Relaxed point defects in Sn4Nb8W5O39 (P4)

Each is one defect in a periodic cell, named by the atoms that it adds and removes. Nearby atoms may have rearranged, and its site needn't be the most stable one. Unless it was free, the lattice is the bulk crystal's, which may come from another functional.

N in place of one O atom (NNb24O116Sn12W15, charge -1), loosely relaxed in r2SCAN:
168
Lattice="0 0 11.7182 14.1297 0 0 0 14.1297 0" pbc="T T T"
O 7.08 0 0.021
O 2.001 0.467 0.043
O 9.75 0.981 0.007
Nb 11.853 1.605 -0.001
O 13.661 1.995 0.003
Nb 1.605 2.274 0.016
O 6.078 2.651 0.023
O 0.993 4.388 0.004
O 11.484 6.073 0.019
O 0.006 7.073 0.023
O 2.661 8.055 0.028
O 13.152 9.747 0.015
O 2.874 10.694 0.024
O 8.058 11.474 0.022
Nb 12.524 11.851 0.002
O 0.472 12.127 0
O 4.39 13.149 0.011
O 12.134 13.657 0.008
O 3.433 2.867 0.063
O 11.265 3.428 0.056
O 8.637 3.628 0.063
O 6.3 5.34 0.071
O 3.634 5.5 0.054
O 8.795 6.294 0.067
O 5.35 7.835 0.093
O 10.506 8.632 0.05
O 7.84 8.784 0.073
O 5.504 10.503 0.054
O 10.7 11.26 0.057
W 4.837 4.142 0.305
W 9.989 4.84 0.305
W 7.067 7.06 0.303
W 4.147 9.295 0.308
W 9.291 9.985 0.305
O 2.634 12.782 1.945
Sn 4.41 0.1 1.977
O 11.501 1.286 1.959
O 8.12 1.573 1.96
O 1.279 2.65 1.957
Sn 14.017 4.432 1.966
O 1.576 6.025 1.958
O 12.559 8.11 1.958
Sn 0.111 9.699 1.973
O 12.835 11.504 1.961
O 6.037 12.557 1.956
Sn 9.694 14.012 1.954
O 4.873 4.094 2.053
O 10.045 4.874 2.054
O 7.078 7.06 2.054
O 4.089 9.282 2.056
O 9.264 10.033 2.054
O 9.747 0.973 3.915
Nb 11.833 1.632 3.905
Nb 7.753 1.811 3.882
O 13.646 2.009 3.92
Nb 1.579 2.221 3.917
O 6.076 2.656 3.924
O 0.947 4.447 3.917
O 11.497 6.061 3.933
Nb 1.835 6.358 3.883
O 0.027 7.129 3.937
Nb 12.312 7.753 3.884
O 2.675 8.059 3.929
O 13.134 9.748 3.915
O 8.073 11.475 3.927
Nb 12.494 11.857 3.906
O 0.443 12.095 3.92
Nb 6.365 12.276 3.876
Nb 2.21 12.624 3.893
O 4.402 13.102 3.908
O 12.117 13.663 3.918
O 7.068 14.126 3.936
N 2.056 0.459 3.96
O 3.425 2.916 3.972
O 11.253 3.434 3.954
O 8.636 3.618 3.976
O 6.303 5.335 3.97
O 3.649 5.536 3.968
O 8.79 6.297 3.984
O 5.348 7.843 3.984
O 10.515 8.63 3.967
O 7.846 8.777 3.983
O 5.528 10.486 3.96
O 2.879 10.705 3.992
O 10.693 11.256 3.96
W 4.808 4.126 4.214
W 9.951 4.869 4.215
W 6.994 7.055 4.211
W 4.086 9.354 4.225
W 9.274 9.959 4.216
Sn 4.385 0.1 5.817
Sn 0.11 9.7 5.839
O 11.501 1.289 5.873
O 8.118 1.57 5.868
O 1.275 2.664 5.886
Sn 14.013 4.44 5.854
O 1.575 6.025 5.873
O 12.558 8.112 5.871
O 12.83 11.504 5.874
O 6.032 12.551 5.865
O 2.644 12.762 5.892
Sn 9.696 14.011 5.855
O 4.876 4.098 5.965
O 10.042 4.875 5.967
O 7.057 7.055 5.966
O 4.092 9.278 5.978
O 9.263 10.034 5.967
O 1.998 0.468 7.801
O 9.75 0.98 7.82
Nb 11.853 1.606 7.811
Nb 7.764 1.825 7.784
O 13.66 1.997 7.837
Nb 1.603 2.277 7.809
O 6.075 2.648 7.823
O 0.988 4.391 7.834
O 11.484 6.074 7.839
Nb 1.821 6.37 7.791
O 0.005 7.077 7.848
Nb 12.304 7.769 7.789
O 2.66 8.055 7.832
O 13.15 9.749 7.817
O 8.053 11.474 7.832
Nb 12.524 11.851 7.812
O 0.469 12.13 7.841
Nb 6.361 12.312 7.776
Nb 2.276 12.522 7.81
O 4.389 13.149 7.821
O 12.133 13.658 7.829
O 3.431 2.867 7.864
O 11.265 3.428 7.871
O 8.635 3.626 7.874
O 6.299 5.336 7.897
O 3.632 5.499 7.884
O 8.791 6.293 7.894
O 5.349 7.832 7.884
O 10.506 8.634 7.881
O 7.84 8.783 7.888
O 5.501 10.505 7.889
O 2.867 10.694 7.922
O 10.699 11.263 7.876
O 7.08 14.128 7.852
W 4.835 4.142 8.116
W 9.988 4.84 8.115
W 7.061 7.062 8.113
W 4.146 9.293 8.125
W 9.287 9.989 8.118
Sn 4.448 0.113 9.762
O 11.499 1.286 9.776
O 8.12 1.582 9.772
O 1.298 2.622 9.78
Sn 14.025 4.432 9.77
O 1.574 6.022 9.776
O 12.564 8.122 9.774
Sn 0.113 9.691 9.765
O 12.834 11.49 9.778
O 6.018 12.566 9.774
O 2.637 12.866 9.777
Sn 9.688 14.019 9.762
O 4.874 4.074 9.866
O 10.048 4.865 9.866
O 7.062 7.067 9.866
O 4.107 9.231 9.874
O 9.255 10.045 9.868
Nb 7.766 1.824 11.695
Nb 1.824 6.367 11.697
Nb 12.308 7.766 11.697
Nb 6.366 12.307 11.693
Nb 2.278 12.52 11.706

N in place of one O atom (NNb24O116Sn12W15, charge +1), relaxed in r2SCAN:
168
Lattice="0 0 11.7182 14.1297 0 0 0 14.1297 0" pbc="T T T"
O 9.742 0.986 0.014
O 13.657 2.002 0.006
O 6.067 2.646 0.01
O 0.994 4.393 0.007
O 11.476 6.08 0.012
O 0.001 7.048 0.029
O 2.645 8.08 0.004
O 13.151 9.751 0.016
O 5.492 10.524 0.046
O 2.869 10.725 0.047
O 8.044 11.467 0.012
Nb 12.498 11.855 0.003
O 4.387 13.186 0.045
O 12.122 13.663 0.012
O 3.42 2.875 0.05
O 11.253 3.43 0.059
O 8.631 3.633 0.071
O 6.284 5.334 0.078
O 3.635 5.504 0.069
O 8.778 6.288 0.078
O 5.337 7.842 0.069
O 10.513 8.628 0.097
O 7.831 8.774 0.084
O 10.683 11.264 0.076
W 4.83 4.128 0.312
W 10.002 4.855 0.31
W 7.054 7.051 0.309
W 4.155 9.301 0.29
W 9.289 9.961 0.324
Sn 0.121 9.725 1.948
O 2.593 12.882 1.949
Sn 9.687 14.014 1.948
Sn 4.432 0.242 1.966
O 11.504 1.289 1.96
O 8.077 1.545 1.954
O 1.297 2.623 1.964
Sn 14.033 4.469 1.958
O 1.585 6.041 1.961
O 12.58 8.119 1.964
O 4.094 9.273 2.039
O 12.824 11.503 1.967
O 6.057 12.588 1.951
O 4.861 4.054 2.062
O 10.056 4.885 2.056
O 7.043 7.051 2.06
O 9.251 10.02 2.072
Nb 6.469 12.355 3.83
Nb 2.216 12.521 3.835
O 9.755 1.002 3.903
Nb 11.85 1.596 3.9
Nb 7.806 1.888 3.871
O 13.646 2.026 3.913
Nb 1.574 2.273 3.906
O 6.059 2.606 3.937
O 8.628 3.644 3.937
O 0.997 4.391 3.912
O 11.482 6.078 3.93
Nb 1.867 6.388 3.875
O 0.007 7.041 3.943
Nb 12.351 7.773 3.876
O 2.661 8.08 3.923
O 13.148 9.743 3.921
O 5.496 10.55 3.94
O 2.868 10.733 3.907
O 8.097 11.448 3.928
Nb 12.479 11.847 3.91
O 0.425 12.115 3.91
N 4.4 13.288 3.906
O 12.11 13.661 3.92
O 1.912 0.46 3.973
O 3.427 2.824 3.994
O 11.244 3.428 3.972
O 6.28 5.318 3.979
O 3.629 5.472 3.971
O 8.776 6.284 3.982
O 5.34 7.854 3.995
O 10.513 8.603 3.989
O 7.828 8.76 3.99
O 10.691 11.229 3.986
O 7.189 14.107 3.982
W 4.823 4.097 4.216
W 10.024 4.863 4.213
W 7.048 7.023 4.213
W 4.179 9.332 4.195
W 9.282 9.921 4.238
Sn 14.03 4.483 5.846
Sn 4.391 13.664 5.835
Sn 9.673 14.023 5.84
O 11.501 1.288 5.867
O 8.117 1.598 5.861
O 1.274 2.645 5.869
O 1.587 6.043 5.867
O 12.584 8.118 5.872
O 4.088 9.337 5.948
Sn 0.127 9.734 5.859
O 12.838 11.513 5.882
O 6.071 12.454 5.905
O 2.555 12.726 5.9
O 4.873 4.062 5.964
O 10.041 4.88 5.96
O 7.049 7.032 5.964
O 9.241 10.001 5.988
O 1.957 0.468 7.781
O 9.747 0.99 7.812
Nb 11.843 1.597 7.805
Nb 7.801 1.867 7.778
O 13.648 2.004 7.828
Nb 1.569 2.279 7.799
O 6.061 2.619 7.821
O 0.999 4.391 7.813
O 11.483 6.07 7.832
Nb 1.887 6.37 7.78
Nb 12.374 7.746 7.782
O 2.656 8.085 7.813
O 13.149 9.74 7.82
Nb 12.454 11.837 7.816
O 4.394 13.338 7.764
O 12.101 13.653 7.83
O 7.128 14.125 7.833
O 3.423 2.844 7.855
O 11.242 3.424 7.872
O 8.623 3.646 7.86
O 6.282 5.322 7.895
O 3.642 5.485 7.864
O 8.776 6.293 7.896
O 0.015 7.03 7.858
O 5.34 7.859 7.873
O 10.516 8.58 7.895
O 7.819 8.773 7.89
O 5.494 10.552 7.891
O 2.865 10.747 7.908
O 10.676 11.223 7.859
O 8.113 11.476 7.918
O 0.418 12.126 7.915
Nb 6.488 12.312 7.873
Nb 2.185 12.531 7.89
W 4.828 4.09 8.119
W 10.007 4.857 8.122
W 7.041 7.026 8.117
W 4.16 9.323 8.106
W 9.301 9.885 8.139
O 11.491 1.29 9.775
O 8.125 1.595 9.764
O 1.288 2.636 9.766
Sn 14.033 4.474 9.752
O 1.595 6.03 9.768
O 12.57 8.127 9.776
Sn 0.112 9.723 9.772
O 12.79 11.486 9.784
O 5.935 12.582 9.761
O 2.688 12.882 9.773
Sn 9.686 14.023 9.765
Sn 4.452 0.203 9.864
O 4.858 4.062 9.866
O 10.041 4.872 9.869
O 7.042 7.049 9.867
O 4.092 9.271 9.855
O 9.279 9.98 9.887
O 7.073 0.004 11.685
O 2.006 0.485 11.701
Nb 11.851 1.606 11.713
Nb 7.782 1.857 11.682
Nb 1.584 2.287 11.708
Nb 1.851 6.377 11.687
Nb 12.331 7.767 11.689
O 0.468 12.145 11.712
Nb 6.378 12.328 11.702
Nb 2.274 12.533 11.717

N in place of one O atom (NNb24O116Sn12W15, atomic moments summing to 0.7 μB), loosely relaxed in r2SCAN:
168
Lattice="0 0 11.7182 14.1297 0 0 0 14.1297 0" pbc="T T T"
O 7.032 0.002 0.048
O 2.001 0.478 0.044
O 9.741 0.972 0.006
O 13.66 1.991 0.004
Nb 1.594 2.279 0.005
O 6.069 2.643 0.024
O 11.259 3.432 0.047
O 0.975 4.379 0.008
O 11.476 6.065 0.017
O 0.003 7.042 0.03
O 2.612 8.053 0.018
O 13.151 9.745 0.01
O 5.507 10.538 0.042
O 2.84 10.751 0.039
O 8.102 11.501 0.025
Nb 12.495 11.855 0.001
O 0.442 12.158 0.006
O 4.387 13.227 0.021
O 12.102 13.657 0.01
O 3.43 2.861 0.079
O 8.624 3.614 0.076
O 6.294 5.338 0.067
O 3.633 5.492 0.052
O 8.78 6.296 0.076
O 5.347 7.832 0.072
O 10.508 8.616 0.068
O 7.832 8.793 0.069
O 10.695 11.246 0.058
W 4.846 4.129 0.304
W 9.935 4.842 0.307
W 7.017 7.076 0.301
W 9.299 9.946 0.313
W 4.085 9.289 0.359
Sn 0.118 9.698 1.941
Sn 4.431 13.961 1.949
O 11.505 1.291 1.963
O 8.13 1.575 1.965
O 1.281 2.637 1.963
Sn 14.016 4.453 1.96
O 1.575 6.006 1.965
O 12.564 8.112 1.959
O 12.838 11.506 1.965
O 6.009 12.553 1.967
O 2.648 12.836 1.97
Sn 9.71 14.011 1.952
O 4.88 4.092 2.053
O 10.041 4.866 2.058
O 7.062 7.064 2.056
N 4.061 9.288 2.075
O 9.264 10.02 2.063
O 7.099 -0.001 3.923
O 1.998 0.479 3.898
O 9.758 0.987 3.916
Nb 11.858 1.6 3.905
Nb 7.788 1.843 3.875
O 13.663 1.994 3.919
Nb 1.601 2.282 3.902
O 6.073 2.635 3.905
O 3.439 2.858 3.942
O 0.984 4.379 3.916
O 11.492 6.071 3.926
Nb 1.855 6.37 3.884
O 0.009 7.052 3.934
Nb 12.344 7.753 3.884
O 13.148 9.744 3.913
O 8.092 11.484 3.932
Nb 12.503 11.844 3.906
O 0.453 12.148 3.934
Nb 6.437 12.311 3.925
Nb 2.244 12.526 3.946
O 4.4 13.245 3.897
O 12.117 13.653 3.917
O 11.265 3.426 3.967
O 8.634 3.635 3.974
O 6.302 5.332 3.98
O 3.64 5.492 3.967
O 8.798 6.298 3.976
O 5.356 7.841 4.001
O 2.642 8.06 3.956
O 10.511 8.608 3.984
O 7.834 8.786 3.98
O 5.515 10.538 3.991
O 2.867 10.742 3.999
O 10.698 11.243 3.961
W 4.844 4.126 4.206
W 10.004 4.843 4.208
W 7.072 7.047 4.204
W 4.17 9.305 4.165
W 9.305 9.941 4.217
Sn 14.018 4.444 5.85
Sn 4.453 0.165 5.894
O 11.511 1.286 5.869
O 8.117 1.568 5.86
O 1.295 2.627 5.866
O 1.569 6.006 5.863
O 12.566 8.115 5.87
O 4.066 9.263 5.941
Sn 0.118 9.694 5.866
O 12.836 11.499 5.871
O 6.006 12.581 5.857
O 2.653 12.878 5.866
Sn 9.703 14.017 5.857
O 4.876 4.072 5.954
O 10.053 4.878 5.957
O 7.082 7.052 5.956
O 9.264 10.03 5.966
O 7.049 0.005 7.827
O 2.013 0.482 7.823
O 9.749 0.98 7.814
Nb 11.855 1.617 7.811
Nb 7.767 1.812 7.786
O 13.665 1.997 7.827
Nb 1.605 2.285 7.811
O 6.077 2.654 7.829
O 0.981 4.38 7.816
O 11.478 6.073 7.842
Nb 1.833 6.356 7.785
O 0.002 7.056 7.837
Nb 12.315 7.753 7.794
O 2.638 8.057 7.815
O 13.15 9.748 7.822
O 5.499 10.519 7.831
O 2.862 10.725 7.841
O 8.059 11.485 7.836
Nb 12.524 11.858 7.815
O 0.473 12.153 7.825
Nb 6.363 12.287 7.793
Nb 2.28 12.538 7.813
O 4.39 13.171 7.821
O 12.124 13.659 7.826
O 3.432 2.874 7.864
O 11.265 3.432 7.863
O 8.634 3.625 7.86
O 6.294 5.345 7.885
O 3.632 5.499 7.867
O 8.79 6.295 7.887
O 5.351 7.841 7.864
O 10.507 8.632 7.883
O 7.839 8.791 7.885
O 10.7 11.263 7.872
W 4.847 4.142 8.116
W 9.974 4.841 8.118
W 7.06 7.074 8.111
W 4.13 9.291 8.064
W 9.301 9.982 8.122
Sn 4.468 0.153 9.742
O 11.501 1.29 9.771
O 8.117 1.566 9.766
O 1.299 2.631 9.778
Sn 14.011 4.438 9.764
O 1.567 6.007 9.766
O 12.566 8.109 9.775
O 4.07 9.276 9.802
Sn 0.107 9.69 9.774
O 12.836 11.506 9.776
O 6.016 12.573 9.772
O 2.645 12.864 9.772
Sn 9.719 14.009 9.76
O 4.87 4.078 9.865
O 10.031 4.859 9.867
O 7.067 7.067 9.861
O 9.261 10.039 9.872
Nb 11.844 1.63 11.716
Nb 7.746 1.765 11.691
Nb 1.841 6.348 11.691
Nb 12.322 7.727 11.697
Nb 6.387 12.207 11.669
Nb 2.236 12.53 11.684

N in place of one O atom (NNb24O116Sn12W15, charge +3), loosely relaxed in r2SCAN:
168
Lattice="0 0 11.7182 14.1297 0 0 0 14.1297 0" pbc="T T T"
O 9.746 1.027 0.018
O 6.049 2.665 0.035
O 0.86 4.321 0
O 11.496 6.101 0.014
O 14.113 7.064 0.025
O 13.134 9.752 0.017
Nb 12.49 11.812 0.011
O 0.534 12.015 0.03
Nb 2.295 12.512 0.03
O 4.422 13.194 0.024
O 12.168 13.642 0.019
O 3.372 2.873 0.05
O 11.271 3.413 0.093
O 8.632 3.717 0.063
O 6.223 5.372 0.065
O 3.556 5.505 0.057
O 8.798 6.28 0.084
O 5.28 7.858 0.113
O 10.487 8.639 0.064
O 7.811 8.754 0.069
O 3.131 10.696 0.145
O 10.658 11.279 0.062
O 7.907 11.386 0.054
W 4.788 4.125 0.298
W 10.142 4.851 0.324
W 7.143 6.998 0.303
W 9.252 9.972 0.307
O 5.667 10.23 1.536
N 4.686 9.575 1.776
O 8.072 1.595 1.938
Sn 4.394 0.163 2.008
O 11.498 1.275 1.962
O 1.289 2.611 1.95
O 4.825 4.095 2.043
O 1.501 5.944 1.958
O 12.564 8.13 1.968
Sn 0.132 9.713 1.99
O 12.84 11.501 1.965
O 6.007 12.648 1.971
O 2.63 12.857 1.959
Sn 9.629 14.045 1.963
Sn 13.951 4.328 2.084
O 10.096 4.897 2.066
O 7.075 7.04 2.051
O 9.237 10.038 2.052
O 2.753 8.068 3.545
O 2.909 10.657 3.735
Nb 1.818 6.422 3.817
O 7.125 0.014 3.905
O 1.995 0.433 3.916
O 9.745 1.017 3.915
Nb 11.865 1.565 3.886
Nb 7.763 1.897 3.878
O 13.655 2.045 3.865
Nb 1.617 2.238 3.9
O 6.06 2.665 3.91
O 1 4.396 3.947
O 11.509 6.076 3.941
O 0.036 7.153 3.948
Nb 12.286 7.799 3.877
O 5.366 7.868 3.921
O 13.15 9.765 3.919
O 8.032 11.469 3.923
Nb 12.508 11.845 3.917
O 0.484 12.085 3.923
Nb 6.383 12.381 3.923
Nb 2.282 12.478 3.912
O 4.384 13.158 3.934
O 12.159 13.668 3.931
O 3.421 2.859 3.965
O 11.269 3.423 3.98
O 8.645 3.65 3.965
O 6.283 5.35 3.978
O 3.615 5.509 3.982
O 8.808 6.293 3.994
O 10.508 8.647 3.966
O 7.845 8.776 3.982
O 10.691 11.271 3.96
W 4.808 4.161 4.216
W 10.052 4.825 4.234
W 7.116 7.027 4.211
W 4.177 9.27 4.155
W 9.265 9.994 4.218
O 5.468 10.532 4.157
Sn 14.005 4.438 5.824
O 1.626 6.139 5.839
Sn 9.643 14.03 5.846
Sn 4.398 0.134 5.878
O 11.521 1.291 5.867
O 8.052 1.563 5.87
O 1.26 2.56 5.852
O 12.556 8.14 5.869
O 3.904 9.139 5.93
Sn 0.119 9.7 5.853
O 12.839 11.505 5.877
O 2.621 12.745 5.868
O 6.063 12.676 5.886
O 4.857 4.091 5.962
O 10.07 4.875 5.978
O 7.054 7.055 5.961
O 9.245 10.054 5.964
O 5.488 10.507 7.635
O 0.981 4.374 7.739
O 2 0.434 7.83
O 9.741 1.006 7.803
Nb 11.859 1.551 7.79
Nb 7.763 1.909 7.784
Nb 1.611 2.243 7.775
O 6.049 2.65 7.829
O 8.627 3.661 7.849
O 11.479 6.08 7.848
Nb 1.799 6.399 7.753
O 14.112 7.071 7.835
Nb 12.285 7.796 7.778
O 13.158 9.757 7.816
O 8.039 11.478 7.843
Nb 12.498 11.84 7.817
Nb 6.386 12.385 7.826
Nb 2.263 12.489 7.824
O 4.382 13.148 7.821
O 12.146 13.663 7.84
O 13.648 2.036 7.858
O 3.414 2.854 7.852
O 11.26 3.415 7.898
O 6.281 5.339 7.896
O 3.605 5.495 7.879
O 8.793 6.292 7.916
O 5.341 7.84 7.853
O 10.493 8.644 7.881
O 7.827 8.777 7.894
W 4.204 9.289 7.89
O 2.872 10.671 7.905
O 10.69 11.264 7.882
O 0.465 12.105 7.855
O 7.101 0.014 7.971
O 2.661 8.054 8.018
W 4.804 4.155 8.117
W 10.051 4.816 8.136
W 7.11 7.02 8.121
W 9.254 9.987 8.127
Sn 13.931 4.321 9.585
Sn 4.364 0.126 9.746
O 1.504 5.927 9.738
Sn 0.129 9.728 9.727
Sn 9.607 14.059 9.745
O 11.485 1.284 9.778
O 8.13 1.673 9.781
O 1.288 2.624 9.759
O 12.562 8.149 9.766
O 4.326 9.408 9.819
O 12.836 11.492 9.79
O 5.946 12.399 9.799
O 2.647 12.782 9.799
O 4.834 4.081 9.867
O 10.066 4.861 9.884
O 7.015 7.07 9.873
O 9.228 10.054 9.876
O 7.193 0.029 11.642
W 3.911 9.026 11.561
O 1.98 0.419 11.697
Nb 11.852 1.519 11.699
Nb 7.837 2.025 11.692
O 13.649 1.965 11.717
Nb 1.56 2.217 11.695
Nb 1.67 6.083 11.65
Nb 12.332 7.842 11.683
O 2.483 8.024 11.653
Nb 6.414 12.531 11.717

N in place of one O atom (NNb24O116Sn12W15, charge +2, atomic moments summing to 0.7 μB), loosely relaxed in r2SCAN:
168
Lattice="0 0 11.7182 14.1297 0 0 0 14.1297 0" pbc="T T T"
O 2 0.438 0.019
O 9.758 1.026 0.022
O 13.659 1.989 0.007
O 6.06 2.632 0.037
O 0.932 4.359 0
O 11.511 6.101 0.02
O 0 7.075 0.028
O 2.582 8.016 0.026
O 13.141 9.759 0.024
Nb 12.49 11.835 0.013
O 0.497 12.066 0.033
Nb 2.283 12.494 0.035
O 4.417 13.175 0.044
O 12.152 13.654 0.017
O 3.399 2.867 0.054
O 11.269 3.425 0.07
O 8.644 3.695 0.056
O 6.269 5.33 0.068
O 3.6 5.493 0.067
O 8.804 6.272 0.096
O 10.503 8.64 0.085
O 7.847 8.728 0.071
O 7.866 11.334 0.076
O 10.648 11.288 0.075
Nb 6.402 12.514 0.051
W 4.818 4.116 0.307
W 10.124 4.877 0.316
W 7.115 7.007 0.294
W 9.264 9.971 0.322
O 5.205 10.073 1.192
O 8.068 1.577 1.944
N 4.301 9.415 1.872
Sn 4.368 0.147 2.027
O 11.509 1.286 1.963
O 1.289 2.626 1.956
Sn 13.977 4.368 2.016
O 1.512 5.955 1.965
O 7.033 7.048 2.042
O 12.583 8.133 1.974
Sn 0.135 9.726 1.989
O 12.829 11.508 1.972
O 6.029 12.651 2
O 2.631 12.797 1.976
Sn 9.662 14.046 1.965
O 4.85 4.084 2.054
O 10.106 4.89 2.059
O 9.24 10.041 2.068
O 2.714 8.061 3.606
Nb 1.81 6.394 3.843
O 2.009 0.461 3.897
O 9.745 1.019 3.909
Nb 11.862 1.593 3.901
Nb 7.771 1.896 3.876
O 13.661 2.021 3.892
Nb 1.611 2.266 3.907
O 6.062 2.657 3.925
O 0.984 4.394 3.933
O 11.513 6.079 3.941
Nb 12.294 7.802 3.882
O 13.155 9.77 3.924
O 5.492 10.519 3.933
O 2.86 10.687 3.921
Nb 12.502 11.858 3.918
O 0.46 12.132 3.941
Nb 2.26 12.516 3.95
O 12.127 13.669 3.93
O 7.124 0.019 3.955
O 3.421 2.874 3.963
O 11.271 3.432 3.97
O 8.648 3.65 3.95
O 6.3 5.333 3.981
O 3.625 5.514 3.983
O 8.812 6.292 3.964
O 0.034 7.141 3.967
O 5.371 7.843 3.96
O 10.513 8.643 3.971
O 7.85 8.771 3.982
W 4.174 9.295 3.966
O 10.69 11.264 3.975
O 8.042 11.472 3.966
Nb 6.389 12.385 3.951
O 4.383 13.158 3.951
W 4.818 4.16 4.22
W 10.037 4.849 4.223
W 7.095 7.034 4.205
W 9.268 9.989 4.232
Sn 4.411 0.128 5.904
O 11.511 1.298 5.87
O 8.083 1.587 5.875
O 1.277 2.591 5.86
Sn 14.011 4.444 5.85
O 1.604 6.071 5.851
O 12.557 8.144 5.874
O 4.003 9.182 5.865
Sn 0.124 9.712 5.856
O 12.836 11.512 5.883
O 6.029 12.594 5.901
O 2.609 12.82 5.891
Sn 9.66 14.039 5.851
O 4.857 4.092 5.967
O 10.062 4.872 5.968
O 7.074 7.049 5.955
O 9.251 10.034 5.979
W 4.196 9.28 7.711
O 5.509 10.496 7.714
O 2.003 0.454 7.83
O 9.744 1 7.818
Nb 11.858 1.578 7.805
Nb 7.774 1.904 7.784
O 13.654 2.018 7.844
Nb 1.608 2.256 7.794
O 6.059 2.648 7.829
O 0.979 4.373 7.783
O 11.487 6.081 7.836
Nb 1.808 6.389 7.769
O 14.115 7.061 7.842
O 5.356 7.825 7.837
Nb 12.299 7.797 7.782
O 13.159 9.756 7.822
O 2.883 10.69 7.846
Nb 12.502 11.85 7.818
Nb 2.267 12.496 7.849
O 4.385 13.149 7.845
O 12.136 13.665 7.835
O 7.092 0.009 7.928
O 3.421 2.859 7.864
O 11.26 3.424 7.888
O 8.633 3.656 7.87
O 6.293 5.329 7.885
O 3.616 5.497 7.893
O 8.804 6.292 7.881
O 2.645 8.056 7.902
O 10.5 8.637 7.901
O 7.835 8.775 7.905
O 10.693 11.259 7.886
O 8.049 11.477 7.861
O 0.464 12.106 7.877
Nb 6.389 12.373 7.866
W 4.814 4.149 8.124
W 10.04 4.841 8.13
W 7.099 7.023 8.111
W 9.266 9.983 8.142
Sn 13.976 4.366 9.67
O 4.173 9.29 9.726
Sn 0.133 9.741 9.737
Sn 4.371 0.127 9.769
O 11.498 1.29 9.781
O 8.122 1.639 9.782
O 1.292 2.618 9.772
O 1.538 5.971 9.758
O 12.57 8.148 9.773
O 12.822 11.493 9.797
O 5.951 12.413 9.822
O 2.628 12.839 9.798
Sn 9.64 14.053 9.757
O 4.857 4.074 9.872
O 10.07 4.884 9.877
O 7.069 7.03 9.859
O 9.238 10.053 9.891
W 4.02 9.091 11.517
Nb 11.859 1.559 11.711
Nb 7.845 2.004 11.692
Nb 1.584 2.233 11.711
Nb 1.749 6.196 11.672
O 5.339 7.822 11.68
Nb 12.346 7.84 11.687
O 3.022 10.71 11.661
O 7.223 14.122 11.659
